Relaxed structures from a DFT study of a single Rh adatom at an A step (with a square microfacet), with Co in every second site of its edge, of Rh(111)

They can include metastable forms and reference structures, such as a clean host or a free molecule. Learned potentials proposed many of the starting structures, and made any amorphous part.

A clean slab (Co2Rh78, net moment 3.5 μB), relaxed in r2SCAN+rVV10 with the first 40 atoms held:
80
Lattice="10.7147 0 0 0 11.0444 0 0 0 24.2" pbc="T T F"
Rh 0 1.299 2
Rh 2.679 1.299 2
Rh 5.357 1.299 2
Rh 8.036 1.299 2
Rh 1.339 10.07 2.459
Rh 4.018 10.07 2.459
Rh 6.697 10.07 2.459
Rh 9.375 10.07 2.459
Rh 0 7.796 2.919
Rh 2.679 7.796 2.919
Rh 5.357 7.796 2.919
Rh 8.036 7.796 2.919
Rh 1.339 5.522 3.378
Rh 4.018 5.522 3.378
Rh 6.697 5.522 3.378
Rh 9.375 5.522 3.378
Rh 0 3.248 3.837
Rh 2.679 3.248 3.837
Rh 5.357 3.248 3.837
Rh 8.036 3.248 3.837
Rh 1.339 0.974 4.297
Rh 4.018 0.974 4.297
Rh 6.697 0.974 4.297
Rh 9.375 0.974 4.297
Rh 0 9.745 4.756
Rh 2.679 9.745 4.756
Rh 5.357 9.745 4.756
Rh 8.036 9.745 4.756
Rh 1.339 7.471 5.216
Rh 4.018 7.471 5.216
Rh 6.697 7.471 5.216
Rh 9.375 7.471 5.216
Rh 0 5.197 5.675
Rh 2.679 5.197 5.675
Rh 5.357 5.197 5.675
Rh 8.036 5.197 5.675
Rh 1.339 2.924 6.134
Rh 4.018 2.924 6.134
Rh 6.697 2.924 6.134
Rh 9.375 2.924 6.134
Rh 2.681 0.651 6.585
Rh 5.355 0.651 6.585
Rh 8.038 0.651 6.585
Rh 10.713 0.651 6.585
Rh 1.339 9.437 7.027
Rh 4.018 9.43 7.025
Rh 6.697 9.437 7.027
Rh 9.375 9.43 7.025
Rh -0.001 7.166 7.493
Rh 2.68 7.166 7.493
Rh 5.356 7.166 7.493
Rh 8.037 7.166 7.493
Rh 1.339 4.888 7.928
Rh 4.018 4.889 7.927
Rh 6.697 4.888 7.928
Rh 9.375 4.889 7.927
Rh 2.68 2.593 8.398
Rh 5.356 2.593 8.398
Rh 8.038 2.593 8.398
Rh 10.713 2.593 8.398
Rh 1.339 0.319 8.914
Rh 4.018 0.341 8.943
Rh 6.697 0.319 8.914
Rh 9.375 0.341 8.943
Rh 0.002 9.113 9.293
Rh 2.677 9.113 9.293
Rh 5.359 9.113 9.293
Rh 8.034 9.113 9.293
Rh 1.339 6.842 9.757
Rh 4.018 6.825 9.761
Rh 6.697 6.842 9.757
Rh 9.375 6.825 9.761
Rh 0.001 4.568 10.194
Rh 2.677 4.568 10.194
Rh 5.359 4.568 10.194
Rh 8.035 4.568 10.194
Co 4.018 2.384 10.532
Co 9.375 2.384 10.532
Rh 1.339 2.322 10.613
Rh 6.697 2.322 10.613

A clean slab (Co2Rh78, net moment 4.3 μB), relaxed in PBEsol with the first 40 atoms held:
80
Lattice="10.692 0 0 0 11.0211 0 0 0 24.1489" pbc="T T F"
Rh 0 1.297 1.996
Rh 2.673 1.297 1.996
Rh 5.346 1.297 1.996
Rh 8.019 1.297 1.996
Rh 1.337 10.049 2.454
Rh 4.01 10.049 2.454
Rh 6.683 10.049 2.454
Rh 9.355 10.049 2.454
Rh 0 7.78 2.913
Rh 2.673 7.78 2.913
Rh 5.346 7.78 2.913
Rh 8.019 7.78 2.913
Rh 1.337 5.511 3.371
Rh 4.01 5.511 3.371
Rh 6.683 5.511 3.371
Rh 9.355 5.511 3.371
Rh 0 3.241 3.829
Rh 2.673 3.241 3.829
Rh 5.346 3.241 3.829
Rh 8.019 3.241 3.829
Rh 1.337 0.972 4.288
Rh 4.01 0.972 4.288
Rh 6.683 0.972 4.288
Rh 9.355 0.972 4.288
Rh 0 9.725 4.746
Rh 2.673 9.725 4.746
Rh 5.346 9.725 4.746
Rh 8.019 9.725 4.746
Rh 1.337 7.455 5.205
Rh 4.01 7.455 5.205
Rh 6.683 7.455 5.205
Rh 9.355 7.455 5.205
Rh 0 5.186 5.663
Rh 2.673 5.186 5.663
Rh 5.346 5.186 5.663
Rh 8.019 5.186 5.663
Rh 1.337 2.917 6.122
Rh 4.01 2.917 6.122
Rh 6.683 2.917 6.122
Rh 9.355 2.917 6.122
Rh 0 0.652 6.566
Rh 2.673 0.652 6.566
Rh 5.346 0.652 6.566
Rh 8.019 0.652 6.566
Rh 1.337 9.418 7.005
Rh 4.01 9.417 7.006
Rh 6.683 9.418 7.005
Rh 9.355 9.417 7.006
Rh -0.001 7.155 7.472
Rh 2.674 7.155 7.472
Rh 5.346 7.155 7.472
Rh 8.02 7.155 7.472
Rh 1.337 4.882 7.901
Rh 4.01 4.882 7.9
Rh 6.683 4.882 7.901
Rh 9.355 4.882 7.9
Rh 0.001 2.583 8.372
Rh 2.672 2.583 8.372
Rh 5.347 2.583 8.372
Rh 8.018 2.583 8.372
Rh 1.337 0.316 8.897
Rh 4.01 0.34 8.925
Rh 6.683 0.316 8.897
Rh 9.355 0.34 8.925
Rh 0.001 9.092 9.261
Rh 2.672 9.092 9.261
Rh 5.347 9.092 9.261
Rh 8.018 9.092 9.261
Rh 1.337 6.82 9.72
Rh 4.01 6.797 9.723
Rh 6.683 6.82 9.72
Rh 9.355 6.797 9.723
Rh 2.676 4.545 10.155
Rh 5.343 4.545 10.155
Rh 8.022 4.545 10.155
Rh 10.689 4.545 10.155
Co 4.01 2.407 10.448
Co 9.355 2.407 10.448
Rh 1.337 2.346 10.556
Rh 6.683 2.346 10.556

A clean slab (Co2Rh78), relaxed in PBEsol with the first 40 atoms held:
80
Lattice="10.692 0 0 0 11.0211 0 0 0 24.1489" pbc="T T F"
Rh 0 1.297 1.996
Rh 2.673 1.297 1.996
Rh 5.346 1.297 1.996
Rh 8.019 1.297 1.996
Rh 1.336 10.049 2.454
Rh 4.009 10.049 2.454
Rh 6.682 10.049 2.454
Rh 9.355 10.049 2.454
Rh 0 7.78 2.913
Rh 2.673 7.78 2.913
Rh 5.346 7.78 2.913
Rh 8.019 7.78 2.913
Rh 1.336 5.511 3.371
Rh 4.009 5.511 3.371
Rh 6.682 5.511 3.371
Rh 9.355 5.511 3.371
Rh 0 3.241 3.829
Rh 2.673 3.241 3.829
Rh 5.346 3.241 3.829
Rh 8.019 3.241 3.829
Rh 1.336 0.972 4.288
Rh 4.009 0.972 4.288
Rh 6.682 0.972 4.288
Rh 9.355 0.972 4.288
Rh 0 9.725 4.746
Rh 2.673 9.725 4.746
Rh 5.346 9.725 4.746
Rh 8.019 9.725 4.746
Rh 1.336 7.455 5.205
Rh 4.009 7.455 5.205
Rh 6.682 7.455 5.205
Rh 9.355 7.455 5.205
Rh 0 5.186 5.663
Rh 2.673 5.186 5.663
Rh 5.346 5.186 5.663
Rh 8.019 5.186 5.663
Rh 1.336 2.917 6.122
Rh 4.009 2.917 6.122
Rh 6.682 2.917 6.122
Rh 9.355 2.917 6.122
Rh 0 0.652 6.566
Rh 2.673 0.652 6.566
Rh 5.346 0.652 6.566
Rh 8.019 0.652 6.566
Rh 1.336 9.418 7.005
Rh 4.009 9.417 7.006
Rh 6.682 9.418 7.005
Rh 9.355 9.417 7.006
Rh -0.001 7.156 7.472
Rh 2.673 7.156 7.472
Rh 5.345 7.156 7.472
Rh 8.019 7.156 7.472
Rh 1.336 4.883 7.901
Rh 4.009 4.883 7.901
Rh 6.682 4.883 7.901
Rh 9.355 4.883 7.901
Rh 0 2.584 8.37
Rh 2.672 2.584 8.37
Rh 5.346 2.584 8.37
Rh 8.018 2.584 8.37
Rh 1.336 0.315 8.899
Rh 4.009 0.34 8.924
Rh 6.682 0.315 8.899
Rh 9.355 0.341 8.923
Rh 0.001 9.093 9.262
Rh 2.672 9.093 9.261
Rh 5.347 9.093 9.261
Rh 8.018 9.093 9.262
Rh 1.336 6.821 9.719
Rh 4.009 6.797 9.723
Rh 6.682 6.821 9.719
Rh 9.355 6.797 9.723
Rh 2.676 4.546 10.155
Rh 5.343 4.546 10.155
Rh 8.022 4.547 10.155
Rh 10.689 4.547 10.155
Co 4.009 2.411 10.447
Co 9.355 2.412 10.447
Rh 1.336 2.339 10.555
Rh 6.682 2.339 10.555

A clean slab (Co2Rh78, net moment 5 μB), relaxed in RPBE with the first 40 atoms held:
80
Lattice="10.9002 0 0 0 11.2357 0 0 0 24.6191" pbc="T T F"
Rh 0 1.322 2.035
Rh 2.725 1.322 2.035
Rh 5.45 1.322 2.035
Rh 8.175 1.322 2.035
Rh 1.363 10.244 2.502
Rh 4.088 10.244 2.502
Rh 6.813 10.244 2.502
Rh 9.538 10.244 2.502
Rh 0 7.931 2.969
Rh 2.725 7.931 2.969
Rh 5.45 7.931 2.969
Rh 8.175 7.931 2.969
Rh 1.363 5.618 3.437
Rh 4.088 5.618 3.437
Rh 6.813 5.618 3.437
Rh 9.538 5.618 3.437
Rh 0 3.305 3.904
Rh 2.725 3.305 3.904
Rh 5.45 3.305 3.904
Rh 8.175 3.305 3.904
Rh 1.363 0.991 4.371
Rh 4.088 0.991 4.371
Rh 6.813 0.991 4.371
Rh 9.538 0.991 4.371
Rh 0 9.914 4.839
Rh 2.725 9.914 4.839
Rh 5.45 9.914 4.839
Rh 8.175 9.914 4.839
Rh 1.363 7.601 5.306
Rh 4.088 7.601 5.306
Rh 6.813 7.601 5.306
Rh 9.538 7.601 5.306
Rh 0 5.287 5.773
Rh 2.725 5.287 5.773
Rh 5.45 5.287 5.773
Rh 8.175 5.287 5.773
Rh 1.363 2.974 6.241
Rh 4.088 2.974 6.241
Rh 6.813 2.974 6.241
Rh 9.538 2.974 6.241
Rh 0 0.666 6.687
Rh 2.725 0.666 6.687
Rh 5.45 0.666 6.687
Rh 8.176 0.666 6.687
Rh 1.363 9.603 7.137
Rh 4.088 9.599 7.136
Rh 6.813 9.603 7.137
Rh 9.538 9.599 7.136
Rh -0.001 7.294 7.613
Rh 2.726 7.294 7.613
Rh 5.449 7.294 7.613
Rh 8.176 7.294 7.613
Rh 1.363 4.976 8.05
Rh 6.813 4.976 8.05
Rh 4.088 4.975 8.051
Rh 9.538 4.975 8.051
Rh 0.003 2.631 8.535
Rh 2.722 2.631 8.535
Rh 5.453 2.631 8.535
Rh 8.172 2.631 8.535
Rh 1.363 0.322 9.065
Rh 4.088 0.344 9.092
Rh 6.813 0.322 9.065
Rh 9.538 0.344 9.092
Rh 0.001 9.271 9.436
Rh 2.724 9.271 9.436
Rh 5.452 9.271 9.436
Rh 8.174 9.271 9.436
Rh 4.088 6.928 9.911
Rh 9.538 6.928 9.911
Rh 1.363 6.957 9.906
Rh 6.813 6.957 9.906
Rh -0.001 4.637 10.354
Rh 2.726 4.637 10.354
Rh 5.449 4.637 10.354
Rh 8.176 4.637 10.354
Co 4.088 2.454 10.664
Co 9.538 2.454 10.664
Rh 1.363 2.387 10.771
Rh 6.813 2.387 10.771

A clean slab (Co2Rh78), relaxed in RPBE with the first 40 atoms held:
80
Lattice="10.9002 0 0 0 11.2357 0 0 0 24.6191" pbc="T T F"
Rh 0 1.322 2.035
Rh 2.725 1.322 2.035
Rh 5.45 1.322 2.035
Rh 8.175 1.322 2.035
Rh 1.362 10.244 2.502
Rh 4.087 10.244 2.502
Rh 6.812 10.244 2.502
Rh 9.537 10.244 2.502
Rh 0 7.931 2.969
Rh 2.725 7.931 2.969
Rh 5.45 7.931 2.969
Rh 8.175 7.931 2.969
Rh 1.362 5.618 3.437
Rh 4.087 5.618 3.437
Rh 6.812 5.618 3.437
Rh 9.537 5.618 3.437
Rh 0 3.305 3.904
Rh 2.725 3.305 3.904
Rh 5.45 3.305 3.904
Rh 8.175 3.305 3.904
Rh 1.362 0.991 4.371
Rh 4.087 0.991 4.371
Rh 6.812 0.991 4.371
Rh 9.537 0.991 4.371
Rh 0 9.914 4.839
Rh 2.725 9.914 4.839
Rh 5.45 9.914 4.839
Rh 8.175 9.914 4.839
Rh 1.362 7.601 5.306
Rh 4.087 7.601 5.306
Rh 6.812 7.601 5.306
Rh 9.537 7.601 5.306
Rh 0 5.287 5.773
Rh 2.725 5.287 5.773
Rh 5.45 5.287 5.773
Rh 8.175 5.287 5.773
Rh 1.362 2.974 6.241
Rh 4.087 2.974 6.241
Rh 6.812 2.974 6.241
Rh 9.537 2.974 6.241
Rh 0 0.665 6.687
Rh 2.725 0.665 6.688
Rh 5.45 0.665 6.688
Rh 8.175 0.665 6.687
Rh 1.362 9.603 7.136
Rh 4.087 9.6 7.136
Rh 6.812 9.603 7.136
Rh 9.537 9.599 7.136
Rh -0.001 7.295 7.613
Rh 2.726 7.295 7.613
Rh 5.449 7.295 7.613
Rh 8.175 7.295 7.613
Rh 1.362 4.977 8.05
Rh 4.087 4.977 8.051
Rh 6.812 4.977 8.05
Rh 9.537 4.977 8.051
Rh 0.003 2.633 8.531
Rh 2.722 2.633 8.531
Rh 5.453 2.633 8.531
Rh 8.172 2.633 8.531
Rh 1.362 0.321 9.068
Rh 4.087 0.345 9.09
Rh 6.812 0.321 9.068
Rh 9.537 0.345 9.089
Rh 0.001 9.272 9.436
Rh 2.723 9.272 9.436
Rh 5.451 9.272 9.436
Rh 8.173 9.272 9.436
Rh 4.087 6.928 9.911
Rh 9.537 6.928 9.911
Rh 1.362 6.958 9.904
Rh 6.812 6.958 9.904
Rh 2.726 4.639 10.353
Rh 5.449 4.639 10.353
Rh 8.176 4.639 10.353
Rh 10.899 4.639 10.353
Co 4.087 2.459 10.662
Co 9.537 2.459 10.662
Rh 1.362 2.38 10.767
Rh 6.812 2.38 10.767
